Relaxed surfaces of In2ZnSnN4 (I-4)

Miller indices refer to the conventional cell with roughly a = 4.9 Å, c = 9.7 Å. A slab's termination, or an adsorbate's site, needn't be the most stable one. Unless it was free, the lattice is the bulk crystal's, which may come from another functional.

A (110) slab (6 In, 12 N, 3 Sn and 3 Zn atoms), relaxed in r2SCAN+rVV10 with the first 8 atoms held:
24
Lattice="5.9485 0 0 -1.9563 5.6176 0 0 0 23.0719" pbc="T T F"
N 3.03 2.152 10.616
In 2.974 0 10.669
Zn -0.978 2.809 10.669
N -0.997 4.857 10.723
N -0.03 2.069 12.328
Sn 0 0 12.392
In 1.996 2.809 12.392
N 2.028 4.965 12.456
N -0.86 4.939 7.159
N 3 2 7.306
In 4.833 2.932 7.371
Zn 2.775 0.114 7.489
Sn 1.997 2.802 8.888
N 1.989 4.867 8.905
In -1.949 5.615 8.85
N 0.049 2.134 9.024
In 4.952 2.829 14.1
N -0.921 4.966 14.111
Zn 1.006 5.611 14.127
N 2.966 2.027 14.233
In 5.767 0.108 15.697
Sn 1.85 2.926 15.709
N 0.006 2.166 15.941
N 1.918 4.912 15.886

A (112) slab (8 In, 16 N, 4 Sn and 4 Zn atoms), relaxed in r2SCAN+rVV10 with the first 12 atoms held:
32
Lattice="5.9485 0 0 0 6.8916 0 0 0 25.5958" pbc="T T F"
In 1.956 0 10.739
Zn 4.931 1.723 10.739
Sn 1.956 3.446 10.739
In 4.931 5.169 10.739
N 4.949 1.669 12.788
N 1.986 3.51 12.808
N 4.875 5.222 12.892
N 1.924 6.828 12.896
Sn 5.909 0 13.548
In 2.934 1.723 13.548
In 5.909 3.446 13.548
Zn 2.934 5.169 13.548
N 3.086 1.665 7.195
N 2.961 5.256 7.278
N 0.002 6.76 7.27
In 1.125 1.467 7.881
In 3.691 3.477 7.94
Sn 4.038 6.868 7.893
Zn 1.198 5.452 8.007
N 3.983 0.064 10.024
N 0.91 1.802 10.03
N 0.987 5.098 9.986
N 3.932 3.381 10.1
N 0.019 0.104 15.588
N 5.895 3.291 15.645
N 2.756 5.106 15.591
N 3.002 1.776 15.937
Zn 1.04 1.724 15.983
Sn 3.991 3.621 16.447
In 0.767 5.137 16.442
In 3.969 6.751 16.464
N 4.868 5.126 17.655

A (102) slab (12 In, 24 N, 6 Sn and 6 Zn atoms), relaxed in r2SCAN+rVV10 with the first 16 atoms held:
48
Lattice="4.8731 0 0 0 13.7489 0 0 0 23.05" pbc="T T F"
N 1.211 3.446 10.607
In 2.437 1.676 10.673
Sn 2.437 5.113 10.673
N 1.301 6.844 10.676
Zn 2.437 8.55 10.673
N 1.226 10.202 10.724
In 2.437 11.987 10.673
N 1.135 13.708 10.686
N 3.648 8.593 12.326
N 3.662 1.601 12.443
In 0 3.386 12.392
N 3.572 5.107 12.404
In 0 6.823 12.392
Sn 0 10.26 12.392
N 3.738 11.991 12.394
Zn 0 13.697 12.392
N 1.071 3.397 7.151
N 1.259 6.898 7.167
N 1.319 10.326 7.201
N 1.224 13.639 7.278
In 2.211 1.702 7.378
In 2.23 5.051 7.36
Sn 2.262 8.608 7.439
Zn 2.203 12.014 7.497
N 3.734 1.711 8.927
Zn 0.001 3.387 8.883
In 4.863 6.815 8.942
In 0.003 10.312 8.917
N 3.655 12.049 8.882
Sn 4.868 13.727 8.907
N 3.667 5.048 8.979
N 3.633 8.56 8.963
Sn 2.436 1.648 14.13
N 1.319 3.396 14.148
Zn 2.427 5.088 14.142
N 1.139 10.242 14.128
N 1.236 13.734 14.071
N 1.251 6.725 14.178
In 2.418 8.539 14.156
In 2.446 11.95 14.186
Sn 4.669 6.811 15.649
Zn 4.609 10.24 15.603
In 4.689 3.408 15.673
In 4.685 13.597 15.674
N 3.611 1.646 15.839
N 3.601 5.143 15.85
N 3.739 8.543 15.858
N 3.67 11.854 15.931

A (001) slab (12 In, 24 N, 6 Sn and 6 Zn atoms), relaxed in r2SCAN+rVV10 with the first 20 atoms held:
48
Lattice="6.8916 0 0 0 6.8916 0 0 0 28.8864" pbc="T T F"
N 5.222 0.064 12.019
N 5.115 3.382 12.019
N 1.776 3.51 12.019
N 1.669 6.828 12.019
In 1.723 1.723 13.22
Zn 5.169 1.723 13.22
Zn 1.723 5.169 13.22
In 5.169 5.169 13.22
N 3.51 1.669 14.422
N 6.828 1.776 14.422
N 0.064 5.115 14.422
N 3.382 5.222 14.422
In 0 0 15.645
Sn 3.446 0 15.645
Sn 0 3.446 15.645
In 3.446 3.446 15.645
N 1.776 0.064 16.868
N 1.669 3.382 16.868
N 5.222 3.51 16.868
N 5.115 6.828 16.868
N 2.901 0.048 5.306
N 3.991 6.844 5.306
In 5.193 2.226 8.125
In 1.699 4.666 8.125
Zn 1.714 1.946 8.774
Zn 5.177 4.946 8.774
N 6.873 1.66 9.53
N 3.463 1.769 9.539
N 3.429 5.123 9.539
N 0.019 5.231 9.53
Sn 0 0 10.794
In 3.446 0 10.795
In 0 3.446 10.843
Sn 3.446 3.446 10.827
Zn 1.68 1.716 18.058
In 5.187 1.729 18.126
In 1.705 5.163 18.126
Zn 5.212 5.175 18.058
N 3.312 1.784 19.23
N 3.58 5.107 19.23
N 0.099 1.631 19.264
N 6.793 5.261 19.264
In 3.446 0 20.375
Sn 0 0 20.599
In 0 3.446 20.592
Sn 3.446 3.446 20.583
N 5.121 2.79 21.474
N 1.771 4.102 21.474
